Relaxed structures: P21/c Ba3P14(011) on P63/mmc WSe2(0001)

1 cell of Ba3P14(011) on 12 of WSe2(0001), with [100] along [11-20]; the film is strained by +4.6% and +0.9% in the plane and −1.4% along its normal. The learned potential PET-MAD placed the film on the substrate, for up to three pairs of terminations. DFT then relaxed up to 6 Å on each side of the interface, with the rest of the substrate held and the rest of the film rigid, and the same atoms of each slab alone.

The interface (18 Ba, 84 P, 96 Se and 48 W atoms), relaxed in r2SCAN+rVV10:
246
Lattice="-6.5986 0 0 0 -17.1438 0 0 0 64" pbc="T T F"
Se -4.942 -16.198 6.537
Se -1.643 -16.198 6.537
Se -6.592 -13.341 6.537
Se -3.293 -13.341 6.537
Se -4.942 -10.484 6.537
Se -1.643 -10.484 6.537
Se -6.592 -7.626 6.537
Se -3.293 -7.626 6.537
Se -4.942 -4.769 6.537
Se -1.643 -4.769 6.537
Se -6.592 -1.912 6.537
Se -3.293 -1.912 6.537
W -6.595 -15.246 8.2
W -3.296 -15.246 8.2
W -4.945 -12.388 8.2
W -1.646 -12.388 8.2
W -6.595 -9.531 8.2
W -3.296 -9.531 8.2
W -4.945 -6.674 8.2
W -1.646 -6.674 8.2
W -6.595 -3.816 8.2
W -3.296 -3.816 8.2
W -4.945 -0.959 8.2
W -1.646 -0.959 8.2
Se -4.945 -16.198 9.861
Se -1.646 -16.198 9.861
Se -6.595 -13.341 9.861
Se -3.296 -13.341 9.861
Se -4.945 -10.484 9.861
Se -1.646 -10.484 9.861
Se -6.595 -7.627 9.861
Se -3.296 -7.627 9.861
Se -4.945 -4.769 9.861
Se -1.646 -4.769 9.861
Se -6.595 -1.912 9.861
Se -3.296 -1.912 9.861
Se -3.299 -15.239 13.176
Se 0 -15.239 13.176
Se -4.949 -12.382 13.176
Se -1.65 -12.382 13.176
Se -3.299 -9.524 13.176
Se 0 -9.524 13.176
Se -4.949 -6.667 13.176
Se -1.65 -6.667 13.176
Se -3.299 -3.81 13.176
Se 0 -3.81 13.176
Se -4.949 -0.952 13.176
Se -1.65 -0.952 13.176
W -4.949 -16.191 14.843
W -1.65 -16.191 14.843
W -3.299 -13.334 14.843
W 0 -13.334 14.843
W -4.949 -10.477 14.843
W -1.65 -10.477 14.843
W -3.299 -7.619 14.843
W 0 -7.619 14.843
W -4.949 -4.762 14.843
W -1.65 -4.762 14.843
W -3.299 -1.905 14.843
W 0 -1.905 14.843
Se -3.299 -15.239 16.509
Se 0 -15.239 16.509
Se -4.949 -12.382 16.509
Se -1.65 -12.382 16.509
Se -3.299 -9.524 16.509
Se 0 -9.524 16.509
Se -4.949 -6.667 16.509
Se -1.65 -6.667 16.509
Se -3.299 -3.81 16.509
Se 0 -3.81 16.509
Se -4.949 -0.952 16.509
Se -1.65 -0.952 16.509
Se -4.949 -16.191 19.718
Se -1.65 -16.191 19.718
Se -3.299 -13.334 19.718
Se 0 -13.334 19.718
Se -4.949 -10.477 19.718
Se -1.65 -10.477 19.718
Se -3.299 -7.619 19.718
Se 0 -7.619 19.718
Se -4.949 -4.762 19.718
Se -1.65 -4.762 19.718
Se -3.299 -1.905 19.718
Se 0 -1.905 19.718
W -3.299 -15.239 21.384
W 0 -15.239 21.384
W -4.949 -12.382 21.384
W -1.65 -12.382 21.384
W -3.299 -9.524 21.384
W 0 -9.524 21.384
W -4.949 -6.667 21.384
W -1.65 -6.667 21.384
W -3.299 -3.81 21.384
W 0 -3.81 21.384
W -4.949 -0.952 21.384
W -1.65 -0.952 21.384
Se -4.949 -16.191 23.051
Se -1.65 -16.191 23.051
Se -3.299 -13.334 23.051
Se 0 -13.334 23.051
Se -4.949 -10.477 23.051
Se -1.65 -10.477 23.051
Se -3.299 -7.619 23.051
Se 0 -7.619 23.051
Se -4.949 -4.762 23.051
Se -1.65 -4.762 23.051
Se -3.299 -1.905 23.051
Se 0 -1.905 23.051
Se -3.322 -9.534 26.305
Se -0.021 -9.515 26.322
Se -4.979 -6.638 26.291
Se -1.663 -6.639 26.293
Se -3.319 -3.777 26.342
Se -0.015 -3.777 26.329
Se -3.32 -15.222 26.369
Se -0.021 -15.224 26.37
Se -4.972 -12.379 26.352
Se -1.67 -12.379 26.353
Se -4.963 -0.92 26.355
Se -1.674 -0.921 26.358
W -3.327 -7.609 27.933
W -4.968 -16.172 28.038
W -1.671 -16.171 28.039
W -3.321 -13.314 28.029
W -0.021 -13.315 28.029
W -4.971 -10.458 27.995
W -1.672 -10.456 27.994
W -0.017 -7.595 27.973
W -4.971 -4.755 27.991
W -1.663 -4.746 27.987
W -3.32 -1.88 28.022
W -0.017 -1.878 28.007
Se -3.322 -9.485 29.647
Se -4.952 -6.672 29.634
Se -1.696 -6.67 29.607
Se -3.321 -15.214 29.704
Se -0.02 -15.215 29.703
Se -4.971 -12.343 29.685
Se -1.672 -12.343 29.683
Se -0.023 -9.487 29.658
Se -3.316 -3.81 29.667
Se -0.016 -3.79 29.653
Se -4.972 -0.941 29.694
Se -1.665 -0.943 29.693
P -0.24 -5.946 32.151
P -1.671 -7.238 33.082
Ba -2.387 -3.788 33.39
P -5.348 -5.803 33.715
P -5.011 -7.962 34.089
P -3.721 -0.431 34.343
P -0.452 -8.482 34.502
P -1.687 -0.888 34.91
P -1.506 -6.664 35.3
P -0.066 -5.059 35.344
P -4.968 -2.111 35.263
Ba -3.033 -10.362 35.43
P -5.525 -12.842 35.803
P -4.78 -0.069 36.285
P -3.563 -3.337 36.36
Ba -0.949 -15.42 36.827
P -2.062 -1.81 36.873
P -0.165 -11.497 37.013
Ba -4.399 -6.586 36.957
P -4.027 -13.285 37.292
P -5.269 -10.013 37.648
P -3.365 -0.35 37.882
P -3.837 -11.365 38.557
P -2.238 -8.306 38.713
P -0.739 -6.752 38.67
Ba -5.803 -2.649 38.674
P -0.5 -12.586 38.895
P -5.044 -13.112 39.321
P -1.755 -4.885 39.404
P -0.289 -16.851 39.72
P -3.81 -5.402 39.862
P -3.472 -7.533 40.362
Ba -6.39 -9.669 40.575
P -0.495 -6.099 40.838
P -1.73 -0.928 40.781
Ba -2.415 -14.497 41.025
P -5.343 -16.644 41.257
P -5.01 -1.631 41.766
P -1.926 -7.334 41.893
P -0.472 -2.138 42.218
P -3.766 -11.043 42.307
P -1.712 -11.582 42.724
P -6.579 -15.856 42.898
P -1.478 -0.268 42.94
Ba -3 -4.394 42.955
P -5.019 -12.748 43.101
P -5.446 -6.638 43.664
P -3.577 -14.069 44.047
P -4.8 -10.786 44.265
P -2.065 -12.593 44.645
Ba -1.091 -8.904 44.714
Ba -4.384 -0.325 44.714
P -0.097 -5.221 44.779
P -3.956 -7.021 45.17
P -5.193 -3.73 45.362
P -3.317 -11.187 45.776
P -3.754 -5.042 46.324
Ba -5.753 -13.428 46.483
P -2.188 -1.941 46.522
P -0.689 -0.387 46.479
P -0.45 -6.221 46.704
P -4.994 -6.747 47.13
P -1.705 -15.664 47.212
P -0.239 -10.486 47.529
P -3.76 -16.181 47.671
P -3.422 -1.167 48.17
Ba -6.34 -3.304 48.384
P -0.446 -16.878 48.646
P -1.68 -11.707 48.589
Ba -2.365 -8.132 48.833
P -5.293 -10.278 49.065
P -4.96 -12.41 49.575
P -1.876 -0.969 49.702
P -0.422 -12.917 50.027
P -3.716 -4.678 50.115
P -1.663 -5.216 50.533
P -1.428 -11.047 50.748
P -6.529 -9.491 50.707
Ba -2.95 -15.172 50.764
P -4.969 -6.383 50.91
P -5.37 -0.305 51.528
P -3.518 -7.764 51.777
P -4.718 -4.478 52.154
P -2.01 -6.303 52.417
P -0.069 -15.969 52.505
Ba -4.378 -11.167 52.476
Ba -1.195 -2.389 52.589
P -5.209 -14.413 52.997
P -3.94 -0.52 53.122
P -3.226 -4.947 53.638
Ba -5.721 -7.405 54.035
P -3.784 -15.608 54.109
P -2.084 -12.614 54.15
P -0.598 -11.063 54.321
P -0.453 -16.858 54.481
P -5.014 -0.121 55.053
P -1.665 -9.27 55.181
P -3.712 -9.818 55.382
P -3.392 -11.959 55.806
Ba -6.367 -13.9 55.976
P -0.53 -10.601 56.584
P -1.978 -11.894 57.469

The strained slab of P21/c Ba3P14(011) alone (18 Ba and 84 P atoms), relaxed in r2SCAN+rVV10:
102
Lattice="-6.5986 0 0 0 -17.1438 0 0 0 40.32" pbc="T T F"
P -0.143 -5.861 7.399
P -1.61 -7.164 8.236
Ba -2.383 -3.898 8.9
P -5.357 -5.811 9.085
P -5.033 -7.966 9.467
P -0.496 -8.511 9.652
P -3.73 -0.486 9.822
P -1.695 -0.928 10.389
P -1.571 -6.735 10.531
P -0.098 -5.177 10.735
P -4.971 -2.156 10.757
Ba -3.018 -10.31 10.875
P -5.515 -12.832 11.253
P -4.784 -0.098 11.758
P -3.558 -3.36 11.859
Ba -0.941 -15.424 12.284
Ba -4.378 -6.586 12.372
P -2.063 -1.825 12.362
P -0.154 -11.484 12.459
P -4.018 -13.274 12.741
P -5.26 -10.004 13.098
P -3.362 -0.352 13.354
P -3.826 -11.355 14.004
P -0.729 -6.74 14.117
Ba -5.793 -2.638 14.122
P -2.228 -8.294 14.161
P -0.49 -12.575 14.342
P -5.034 -13.1 14.768
P -1.745 -4.874 14.851
P -0.279 -16.839 15.167
P -3.8 -5.391 15.31
P -3.462 -7.521 15.809
Ba -6.38 -9.657 16.023
P -1.72 -0.917 16.228
P -0.486 -6.087 16.285
Ba -2.405 -14.486 16.472
P -5.333 -16.632 16.704
P -5 -1.62 17.214
P -1.916 -7.323 17.34
P -0.462 -2.127 17.666
P -3.756 -11.032 17.754
P -1.703 -11.57 18.171
P -6.569 -15.845 18.346
Ba -2.99 -4.382 18.402
P -1.468 -0.257 18.387
P -5.009 -12.737 18.548
P -5.436 -6.626 19.111
P -3.567 -14.058 19.495
P -4.79 -10.775 19.712
P -2.055 -12.581 20.092
Ba -1.081 -8.892 20.161
P -0.087 -5.21 20.226
Ba -4.374 -0.313 20.161
P -3.946 -7.01 20.617
P -5.183 -3.719 20.809
P -3.307 -11.176 21.223
P -3.744 -5.031 21.771
Ba -5.743 -13.416 21.93
P -0.679 -0.375 21.926
P -2.178 -1.929 21.969
P -0.44 -6.21 22.151
P -4.984 -6.735 22.577
P -1.695 -15.653 22.66
P -0.229 -10.474 22.976
P -3.75 -16.169 23.118
P -3.412 -1.156 23.618
Ba -6.33 -3.292 23.831
P -1.67 -11.695 24.036
P -0.436 -16.866 24.094
Ba -2.355 -8.121 24.28
P -5.283 -10.267 24.512
P -4.95 -12.398 25.022
P -1.866 -0.958 25.149
P -0.412 -12.905 25.474
P -3.706 -4.667 25.562
P -1.653 -5.205 25.98
Ba -2.94 -15.161 26.211
P -1.418 -11.036 26.195
P -6.519 -9.48 26.154
P -4.959 -6.371 26.357
P -5.359 -0.293 26.976
P -3.508 -7.753 27.224
P -4.708 -4.467 27.601
Ba -4.368 -11.156 27.923
P -2 -6.291 27.864
P -0.059 -15.958 27.952
Ba -1.185 -2.377 28.037
P -5.199 -14.401 28.444
P -3.93 -0.509 28.57
P -3.216 -4.936 29.085
Ba -5.712 -7.394 29.483
P -3.774 -15.597 29.556
P -2.074 -12.602 29.597
P -0.588 -11.052 29.768
P -0.443 -16.847 29.928
P -5.004 -0.11 30.5
P -1.655 -9.258 30.628
P -3.702 -9.807 30.829
P -3.382 -11.948 31.253
Ba -6.357 -13.889 31.423
P -0.52 -10.59 32.031
P -1.968 -11.883 32.916
